Relaxed crystal structures

Zr3AlH (Pm-3m), relaxed in r2SCAN:
{"group": "Pm-3m", "cell": {"a": 4.408}, "sites": [["Zr", "3c", 0, 0.5, 0.5], ["Al", "1a", 0, 0, 0], ["H", "1b", 0.5, 0.5, 0.5]]}

Ti3AlH (Pm-3m), relaxed in r2SCAN:
{"group": "Pm-3m", "cell": {"a": 4.065}, "sites": [["Ti", "3c", 0, 0.5, 0.5], ["Al", "1a", 0, 0, 0], ["H", "1b", 0.5, 0.5, 0.5]]}

La3AlC (Pm-3m), relaxed in r2SCAN:
{"group": "Pm-3m", "cell": {"a": 5.219}, "sites": [["La", "3c", 0, 0.5, 0.5], ["Al", "1a", 0, 0, 0], ["C", "1b", 0.5, 0.5, 0.5]]}

La3AlC (R3m), relaxed in r2SCAN:
{"group": "R3m", "cell": {"a": 7.368, "c": 9.068}, "sites": [["La", "9b", 0.5002, 0.4998, 0], ["Al", "3a", 0, 0, 0.0021], ["C", "3a", 0, 0, 0.5252]]}

La2YAlC (P4/mmm), relaxed in r2SCAN:
{"group": "P4/mmm", "cell": {"a": 5.218, "c": 4.932}, "sites": [["La", "2e", 0, 0.5, 0.5], ["Y", "1c", 0.5, 0.5, 0], ["Al", "1a", 0, 0, 0], ["C", "1d", 0.5, 0.5, 0.5]]}

ZrTi2AlH (P4/mmm), relaxed in r2SCAN:
{"group": "P4/mmm", "cell": {"a": 4.209, "c": 4.178}, "sites": [["Ti", "2e", 0, 0.5, 0.5], ["Zr", "1c", 0.5, 0.5, 0], ["Al", "1a", 0, 0, 0], ["H", "1d", 0.5, 0.5, 0.5]]}

Zr2TiAlH (P4/mmm), relaxed in r2SCAN:
{"group": "P4/mmm", "cell": {"a": 4.368, "c": 4.171}, "sites": [["Zr", "2e", 0, 0.5, 0.5], ["Ti", "1c", 0.5, 0.5, 0], ["Al", "1a", 0, 0, 0], ["H", "1d", 0.5, 0.5, 0.5]]}

Th3AlH (Pm-3m), relaxed in r2SCAN:
{"group": "Pm-3m", "cell": {"a": 4.932}, "sites": [["Th", "3c", 0, 0.5, 0.5], ["Al", "1a", 0, 0, 0], ["H", "1b", 0.5, 0.5, 0.5]]}

Ac3AlC (Pm-3m), relaxed in r2SCAN:
{"group": "Pm-3m", "cell": {"a": 5.452}, "sites": [["Ac", "3c", 0, 0.5, 0.5], ["Al", "1a", 0, 0, 0], ["C", "1b", 0.5, 0.5, 0.5]]}

CaLa2AlN (P4/mmm), relaxed in r2SCAN:
{"group": "P4/mmm", "cell": {"a": 5.105, "c": 4.903}, "sites": [["La", "2e", 0, 0.5, 0.5], ["Ca", "1c", 0.5, 0.5, 0], ["Al", "1a", 0, 0, 0], ["N", "1d", 0.5, 0.5, 0.5]]}
